Relaxed structures from a DFT study of CO2 adsorbed on β-Si3N4(0001) with 6.0 NH2 and 6.0 NH per nm²

They can include metastable forms and reference structures, such as a clean host or a free molecule. Learned potentials proposed many of the starting structures, and made any amorphous part.

A slab (CH45N69O2Si45), relaxed in r2SCAN+rVV10 with the first 60 atoms held:
162
Lattice="13.1581 0 0 -6.5791 11.3953 0 0 0 26" pbc="T T F"
H 10.907 0.976 5
H 6.859 1.361 5
H 1.971 1.461 5
H 4.328 4.775 5
H 0.28 5.159 5
H 8.55 5.26 5
H -2.251 8.573 5
H 6.859 8.957 5
H 1.971 9.058 5
H 4.546 1.866 5.36
H -0.657 2.727 5.36
H 9.268 3.005 5.359
H -2.033 5.664 5.36
H 5.922 6.525 5.36
H 2.689 6.803 5.359
H 4.546 9.463 5.36
H -0.657 10.323 5.36
H -3.89 10.602 5.359
N 8.772 0 6.197
Si 10.487 0.212 6.197
Si 7.731 1.379 6.197
Si 1.52 2.207 6.197
N -0.203 2.392 6.197
N 4.609 2.426 6.197
N 8.752 2.779 6.197
N 2.193 3.798 6.197
Si 3.908 4.011 6.197
Si 1.152 5.177 6.197
Si 8.099 6.006 6.197
N -1.97 6.225 6.197
N 6.376 6.191 6.197
N 2.173 6.577 6.197
N -4.386 7.597 6.197
Si -2.672 7.809 6.197
Si 7.731 8.975 6.197
Si 1.52 9.804 6.197
N -0.203 9.989 6.197
N 4.609 10.023 6.197
N -4.406 10.375 6.197
N 4.386 0 7.649
N 10.985 1.02 7.649
N 1.97 1.372 7.649
N 6.782 1.406 7.649
Si 5.059 1.591 7.649
Si -1.152 2.42 7.649
Si 9.251 3.586 7.649
N -2.193 3.799 7.649
N 4.406 4.818 7.649
N 0.203 5.205 7.649
N 8.549 5.171 7.649
Si -1.52 5.389 7.649
Si 5.427 6.218 7.649
Si 2.672 7.384 7.649
N 4.386 7.597 7.649
N -2.173 8.617 7.649
N 1.97 8.969 7.649
N 6.782 9.003 7.649
Si 5.059 9.188 7.649
Si -1.152 10.017 7.649
Si -3.908 11.183 7.649
N 8.772 0 9.131
Si 10.493 0.2 9.102
Si 7.738 1.39 9.101
Si 1.505 2.208 9.102
N -0.219 2.392 9.094
N 4.617 2.413 9.095
N 8.759 2.792 9.095
N 2.193 3.798 9.131
Si 3.914 3.999 9.102
Si 1.159 5.189 9.102
Si 8.085 6.006 9.102
N -1.962 6.212 9.095
N 6.36 6.19 9.095
N 2.181 6.59 9.095
N -4.386 7.597 9.132
Si -2.665 7.797 9.101
Si 7.738 8.988 9.103
Si 1.506 9.804 9.102
N -0.219 9.989 9.095
N 4.618 10.01 9.096
N -4.398 10.389 9.096
N 10.989 1.002 10.557
N 1.95 1.376 10.556
N 6.794 1.419 10.556
Si 5.074 1.588 10.557
Si -1.164 2.408 10.555
Si 9.247 3.602 10.556
N -2.193 3.798 10.646
N 4.412 4.8 10.557
N 0.216 5.218 10.556
N 8.531 5.175 10.557
Si -1.503 5.384 10.555
Si 5.416 6.206 10.557
Si 2.668 7.399 10.556
N 4.386 7.596 10.649
N -2.168 8.6 10.556
N 1.952 8.973 10.557
N 6.796 9.017 10.558
Si 5.075 9.184 10.558
Si -1.163 10.007 10.556
Si -3.913 11.2 10.558
N 4.386 0.001 10.65
N -0.16 2.42 11.936
N 4.566 2.451 11.942
N 8.757 2.724 11.938
N -2.019 6.248 11.936
N 6.422 6.219 11.939
N 2.176 6.521 11.937
N -0.156 10.018 11.936
N 4.56 10.047 11.939
N -4.401 10.319 11.939
Si 10.477 0.226 12.02
Si 7.726 1.363 12.014
Si 1.534 2.208 12.022
Si 3.898 4.024 12.02
Si 1.145 5.159 12.019
Si 8.116 6.008 12.02
Si -2.682 7.821 12.015
Si 7.724 8.96 12.022
Si 1.539 9.804 12.021
N 8.771 0.001 12.181
N 2.194 3.797 12.182
N -4.385 7.597 12.186
H 4.143 1.818 12.62
H 9.517 2.673 12.616
H -0.5 3.093 12.622
H -2.435 5.615 12.618
H 2.932 6.476 12.62
H 6.082 6.897 12.621
H 4.142 9.417 12.624
H -3.654 10.291 12.63
H -0.498 10.686 12.624
N 10.916 1.127 13.429
N 6.732 1.315 13.44
N 2.096 1.381 13.42
N 4.338 4.926 13.427
N 0.143 5.089 13.426
N 8.678 5.175 13.427
N -2.213 8.703 13.436
N 6.723 8.89 13.429
N 2.097 8.971 13.429
H 6.083 2.086 13.539
H 1.788 8.015 13.537
H -1.215 8.832 13.543
H 1.816 0.427 13.585
H 11.897 1.33 13.56
H 8.373 4.221 13.554
H 5.316 5.135 13.563
H -0.523 5.835 13.563
H 6.053 9.635 13.561
H 10.494 0.787 14.282
H 7.292 1.208 14.277
H 2.155 1.914 14.274
H 3.902 4.612 14.283
H 0.634 4.867 14.28
H 8.602 5.705 14.284
H -2.607 8.301 14.278
H 7.22 8.684 14.285
H 1.954 9.492 14.284
O 4.289 0.224 15.364
C -1.34 10.956 15.399
O -0.391 10.289 15.484

A slab (CH45N69O2Si45), relaxed in r2SCAN+rVV10 with the first 60 atoms held:
162
Lattice="13.1581 0 0 -6.5791 11.3953 0 0 0 26" pbc="T T F"
H 10.907 0.976 5
H 6.859 1.361 5
H 1.971 1.461 5
H 4.328 4.775 5
H 0.28 5.159 5
H 8.55 5.26 5
H -2.251 8.573 5
H 6.859 8.957 5
H 1.971 9.058 5
H 4.546 1.866 5.36
H -0.657 2.727 5.36
H 9.268 3.005 5.359
H -2.033 5.664 5.36
H 5.922 6.525 5.36
H 2.689 6.803 5.359
H 4.546 9.463 5.36
H -0.657 10.323 5.36
H -3.89 10.602 5.359
N 8.772 0 6.197
Si 10.487 0.212 6.197
Si 7.731 1.379 6.197
Si 1.52 2.207 6.197
N -0.203 2.392 6.197
N 4.609 2.426 6.197
N 8.752 2.779 6.197
N 2.193 3.798 6.197
Si 3.908 4.011 6.197
Si 1.152 5.177 6.197
Si 8.099 6.006 6.197
N -1.97 6.225 6.197
N 6.376 6.191 6.197
N 2.173 6.577 6.197
N -4.386 7.597 6.197
Si -2.672 7.809 6.197
Si 7.731 8.975 6.197
Si 1.52 9.804 6.197
N -0.203 9.989 6.197
N 4.609 10.023 6.197
N -4.406 10.375 6.197
N 4.386 0 7.649
N 10.985 1.02 7.649
N 1.97 1.372 7.649
N 6.782 1.406 7.649
Si 5.059 1.591 7.649
Si -1.152 2.42 7.649
Si 9.251 3.586 7.649
N -2.193 3.799 7.649
N 4.406 4.818 7.649
N 0.203 5.205 7.649
N 8.549 5.171 7.649
Si -1.52 5.389 7.649
Si 5.427 6.218 7.649
Si 2.672 7.384 7.649
N 4.386 7.597 7.649
N -2.173 8.617 7.649
N 1.97 8.969 7.649
N 6.782 9.003 7.649
Si 5.059 9.188 7.649
Si -1.152 10.017 7.649
Si -3.908 11.183 7.649
N 8.773 0 9.131
Si 10.494 0.199 9.103
Si 7.738 1.39 9.102
Si 1.505 2.208 9.102
N -0.22 2.391 9.095
N 4.617 2.414 9.094
N 8.76 2.792 9.095
N 2.191 3.799 9.128
Si 3.911 3.997 9.1
Si 1.158 5.189 9.102
Si 8.088 6.008 9.102
N -1.963 6.212 9.094
N 6.361 6.19 9.094
N 2.181 6.591 9.095
N -4.386 7.598 9.13
Si -2.665 7.798 9.102
Si 7.737 8.988 9.105
Si 1.505 9.805 9.101
N -0.219 9.989 9.095
N 4.619 10.008 9.097
N -4.399 10.39 9.095
Si 5.412 6.204 10.548
N 4.386 0.002 10.648
N 10.991 1.001 10.557
N 1.954 1.381 10.555
N 6.796 1.421 10.557
Si 5.076 1.588 10.555
Si -1.163 2.408 10.557
Si 9.245 3.602 10.557
N 10.964 3.797 10.648
N 4.404 4.802 10.553
N 0.215 5.219 10.556
N 8.531 5.176 10.556
Si -1.506 5.384 10.555
Si 2.666 7.401 10.557
N -2.169 8.6 10.558
N 1.951 8.974 10.557
N 6.799 9.016 10.563
Si 5.08 9.184 10.56
Si -1.165 10.006 10.557
Si -3.912 11.202 10.555
N 4.387 7.596 10.654
N -0.157 2.418 11.937
N 4.564 2.454 11.938
N 8.75 2.73 11.941
N -2.022 6.248 11.935
N 6.422 6.195 11.928
N 2.172 6.524 11.939
N -0.16 10.02 11.94
N 4.554 10.045 11.943
N -4.408 10.327 11.933
Si 10.476 0.229 12.021
Si 7.723 1.366 12.021
Si 1.537 2.208 12.022
Si 3.895 4.024 12.015
Si 1.141 5.161 12.02
Si 8.12 6.005 12.022
Si -2.684 7.823 12.02
Si 7.733 8.963 12.035
Si 1.534 9.809 12.017
N 8.771 0.002 12.183
N 2.192 3.801 12.182
N 8.769 7.592 12.176
H 4.14 1.821 12.616
H 9.504 2.689 12.626
H -0.502 3.086 12.625
H -2.432 5.614 12.619
H 2.923 6.49 12.626
H 4.098 9.415 12.604
H -3.683 10.326 12.649
H -0.497 10.702 12.619
H 5.996 6.749 12.662
N 10.918 1.13 13.428
N 6.721 1.289 13.427
N 2.102 1.384 13.427
N 4.348 4.914 13.435
N 0.141 5.092 13.426
N 8.666 5.193 13.442
N -2.23 8.701 13.441
N 2.099 8.974 13.425
H -1.246 8.917 13.525
N 6.845 9.038 13.511
H 6.013 9.612 13.512
H 1.776 0.446 13.605
H 11.9 1.318 13.568
H 6.044 2.026 13.563
H 8.367 4.244 13.611
H 5.339 4.996 13.614
H -0.526 5.837 13.566
H 1.771 8.027 13.558
H 6.713 8.197 14.051
H 10.484 0.803 14.281
H 7.21 1.07 14.283
H 2.092 1.931 14.276
H 3.865 4.599 14.266
H 0.624 4.858 14.282
H 8.682 5.75 14.284
H -2.575 8.261 14.285
H 2.023 9.511 14.279
C -4.505 9.427 15.728
O -4.553 10.585 15.715
O -4.422 8.269 15.812

A slab (CH45N69O2Si45), relaxed in r2SCAN+rVV10 with the first 60 atoms held:
162
Lattice="13.1581 0 0 -6.5791 11.3953 0 0 0 26" pbc="T T F"
H 10.907 0.976 5
H 6.859 1.361 5
H 1.971 1.461 5
H 4.328 4.775 5
H 0.28 5.159 5
H 8.55 5.26 5
H -2.251 8.573 5
H 6.859 8.957 5
H 1.971 9.058 5
H 4.546 1.866 5.36
H -0.657 2.727 5.36
H 9.268 3.005 5.359
H -2.033 5.664 5.36
H 5.922 6.525 5.36
H 2.689 6.803 5.359
H 4.546 9.463 5.36
H -0.657 10.323 5.36
H -3.89 10.602 5.359
N 8.772 0 6.197
Si 10.487 0.212 6.197
Si 7.731 1.379 6.197
Si 1.52 2.207 6.197
N -0.203 2.392 6.197
N 4.609 2.426 6.197
N 8.752 2.779 6.197
N 2.193 3.798 6.197
Si 3.908 4.011 6.197
Si 1.152 5.177 6.197
Si 8.099 6.006 6.197
N -1.97 6.225 6.197
N 6.376 6.191 6.197
N 2.173 6.577 6.197
N -4.386 7.597 6.197
Si -2.672 7.809 6.197
Si 7.731 8.975 6.197
Si 1.52 9.804 6.197
N -0.203 9.989 6.197
N 4.609 10.023 6.197
N -4.406 10.375 6.197
N 4.386 0 7.649
N 10.985 1.02 7.649
N 1.97 1.372 7.649
N 6.782 1.406 7.649
Si 5.059 1.591 7.649
Si -1.152 2.42 7.649
Si 9.251 3.586 7.649
N -2.193 3.799 7.649
N 4.406 4.818 7.649
N 0.203 5.205 7.649
N 8.549 5.171 7.649
Si -1.52 5.389 7.649
Si 5.427 6.218 7.649
Si 2.672 7.384 7.649
N 4.386 7.597 7.649
N -2.173 8.617 7.649
N 1.97 8.969 7.649
N 6.782 9.003 7.649
Si 5.059 9.188 7.649
Si -1.152 10.017 7.649
Si -3.908 11.183 7.649
N 8.771 0 9.129
Si 10.491 0.203 9.103
Si 7.737 1.39 9.105
Si 1.502 2.204 9.105
N -0.222 2.39 9.096
N 4.62 2.415 9.098
N 8.758 2.792 9.095
N 2.192 3.796 9.122
Si 3.908 3.996 9.085
Si 1.155 5.184 9.104
Si 8.089 6.006 9.102
N -1.961 6.21 9.096
N 6.363 6.193 9.091
N 2.182 6.587 9.101
N -4.385 7.597 9.129
Si -2.664 7.797 9.103
Si 7.74 8.988 9.101
Si 1.505 9.806 9.104
N -0.221 9.988 9.098
N 4.617 10.013 9.094
N -4.398 10.39 9.096
N 4.403 4.819 10.53
Si 5.42 6.221 10.545
N 10.986 1.003 10.557
N 1.951 1.38 10.557
N 6.796 1.416 10.561
Si 5.08 1.588 10.561
Si -1.163 2.407 10.562
Si 9.243 3.597 10.559
N 0.214 5.197 10.556
N 8.525 5.17 10.556
Si -1.504 5.381 10.558
Si 2.667 7.405 10.556
N -2.173 8.6 10.558
N 1.958 8.981 10.561
N 6.794 9.01 10.553
Si 5.077 9.192 10.553
Si -1.169 10.005 10.559
Si -3.917 11.204 10.562
N 4.384 0.005 10.658
N 10.961 3.796 10.652
N 4.387 7.605 10.65
N -0.159 2.406 11.942
N 4.589 2.481 11.943
N 8.743 2.726 11.942
Si 3.862 4.011 11.94
N 6.412 6.215 11.94
N -2.014 6.251 11.938
N 2.164 6.518 11.928
N -0.164 10.005 11.942
N 4.564 10.057 11.936
N -4.415 10.319 11.935
Si 10.475 0.234 12.025
Si 7.713 1.364 12.036
Si 1.533 2.193 12.04
Si 1.128 5.159 12.034
Si 8.114 5.999 12.021
Si -2.686 7.822 12.023
Si 7.723 8.956 12.016
Si 1.529 9.813 12.022
N 2.189 3.797 12.15
N 8.771 0.001 12.184
N 8.766 7.589 12.178
H 9.496 2.69 12.628
H -0.502 3.056 12.649
H -2.411 5.619 12.631
H 6.115 6.937 12.598
H 4.213 9.416 12.642
H -3.676 10.303 12.636
H -0.505 10.682 12.625
H 4.202 1.864 12.657
H 2.495 6.925 12.792
N 10.908 1.127 13.433
N 6.725 1.268 13.443
N 2.09 1.392 13.436
N 4.428 4.86 13.444
N 8.662 5.172 13.431
H 4.221 5.854 13.432
N -2.261 8.723 13.431
N 6.714 8.873 13.422
H 5.44 4.766 13.524
N 0.174 5.094 13.456
N 2.039 8.97 13.458
H 11.882 1.33 13.607
H 8.374 4.216 13.58
H -0.513 5.819 13.598
H -1.29 8.947 13.583
H 6.094 9.653 13.586
H 1.811 0.452 13.654
H 6.037 1.968 13.679
H 1.446 8.221 13.79
H 2.436 1.912 14.23
H 2.237 9.591 14.231
H 7.183 0.92 14.272
H 10.421 0.878 14.282
H 0.729 4.931 14.29
H 8.644 5.707 14.287
H -2.711 8.425 14.285
H 7.214 8.631 14.268
C 3.648 4.217 14.786
O 4.088 3.108 15.023
O 2.813 4.997 15.189
